Relaxed surfaces of NaTbP2S6 (P-1)

Miller indices refer to the conventional cell with roughly a = 7.0 Å, b = 7.2 Å, c = 9.1 Å, alpha = 87.3°, beta = 87.6°, gamma = 87.8°. A slab's termination, or an adsorbate's site, needn't be the most stable one. Unless it was free, the lattice is the bulk crystal's, which may come from another functional.

A (011) slab (4 Na, 8 P, 24 S and 4 Tb atoms), relaxed in r2SCAN:
40
Lattice="6.9448 0 0 -0.0533 11.35 0 0 0 25.5293" pbc="T T F"
S 4.99 7.371 7.86
S 6.308 4.307 8.061
Na 0.328 9.361 8.297
S 3.125 10.249 8.42
S 6.089 0.951 8.531
S 2.91 2.538 8.581
P 3.588 8.349 8.922
S 2.005 7.094 9.115
P 6.482 2.757 9.316
Tb 4.016 5.068 9.38
P 1.623 2.733 10.134
Tb 4.262 0.475 10.581
S 6.084 9.701 10.79
S 5.369 3.07 11.03
P 4.489 8.459 10.962
S 1.893 4.46 11.124
S 1.677 1.103 11.338
S 4.949 6.572 11.514
Na 0.863 7.301 11.92
S 3.1 9.412 12.106
S 5.29 0.445 13.423
Na 0.582 2.556 13.609
S 3.441 3.285 14.015
S 6.713 8.753 14.191
S 6.497 5.397 14.406
S 3.021 6.786 14.499
P 3.901 1.398 14.567
S 2.307 0.156 14.739
Tb 4.128 9.382 14.948
P 6.767 7.123 15.396
Tb 4.374 4.788 16.149
P 1.908 7.1 16.213
S 6.385 2.762 16.414
P 4.802 1.508 16.608
S 5.481 7.319 16.948
S 2.301 8.906 16.999
S 5.212 10.957 17.109
Na 1.117 0.496 17.232
S 2.082 5.549 17.468
S 3.4 2.486 17.669
